Hf4RuCo (I422)

This crystal was derived from Sc4RuCo (I422; itself a constructed crystal) by replacing Sc by Hf.

How was it computed?
Our DFT code relaxed the cell in r2SCAN, with our DFT code's soft PAW datasets, plane waves to 500 eV, Gaussian smearing of 0.1 eV. A copy was also relaxed with the hybrid HSE06 (our DFT code) and PBEsol (our DFT code).

Computing times, on virtual CPUs of a shared AMD EPYC server
Method | k-points | One run
r2SCAN (our DFT code) | 9×9×9 | 1.8 min on 1 CPU
r2SCAN (VASP) | 9×9×9 | not given
PBEsol (our DFT code) | 9×9×9 | 58 s on 1 CPU
r2SCAN+rVV10 (our DFT code) | 9×9×9 | 85 s on 1 CPU
HSE06 (our DFT code) | 7×7×7 | 64 s on 8 CPUs
HSE03 (our DFT code) | 7×7×7 | 87 s on 8 CPUs
RPA@r2SCAN (VASP) | n/a | not given
One run is the wall time to compute the 6-atom cell from scratch, at fixed geometry with those k-points, plus any analysis of its bands, orbitals and charges, which differs between methods. The RPA's time for a cell covers about twenty starts of its program, on the primitive cell and several k-meshes, which count as one run.

The properties listed below are for a state with no moment on Co. HSE06 tends to make a metal's bands too wide and its moments too large, so a GGA is often nearer to measurement. The density of states is a broadened average over interpolated bands, and can be 20% or more from the value at the Fermi level itself.

Where are the atoms?
The crystal is tetragonal (I422). Its primitive cell in POSCAR format:
Hf4RuCo
1.0
-3.1434 3.1434 2.847
3.1434 -3.1434 2.847
3.1434 3.1434 -2.847
Hf Co Ru
4 1 1
Direct
0.9278 0.4278 0.8556
0.4278 0.5722 0.5
0.5722 0.0722 0.1444
0.0722 0.9278 0.5
0 0 0
0.5 0.5 0

What does the calculation predict?
Property | r2SCAN | HSE06 | PBEsol
Formation energy (eV/atom) | −0.315 | −0.270 | −0.340
Volume per atom (Å³) | 18.75 | 18.91 | 18.30
Bulk modulus (GPa) | n/a | 145 | 148
Density of states at E_F (states/eV per atom) | 0.81 | 0.60 | 0.92
Shear modulus (GPa) | n/a | 43 | 38
Highest phonon at Γ (cm⁻¹) | 250 | 250 | 250

It has no band gap in r2SCAN. It has none in HSE06 or HSE03 either. The machine-learned potential PET-OMat-S disagrees on the shear modulus, giving 15 GPa.

What is known of its stability?
At 0 K, r2SCAN finds no imaginary vibration at the zone centre. The RPA's numerical error is about 5 meV per atom in a crystal with a clear gap and 15 in one without, or at times three times that, so it doesn't resolve smaller differences. Its formation energies count from magnetic elements whose own energies can be 0.1 to 0.2 eV per atom off. In RPA@r2SCAN (VASP), at the r2SCAN geometry, this crystal's formation energy from the elements is −0.293 eV/atom.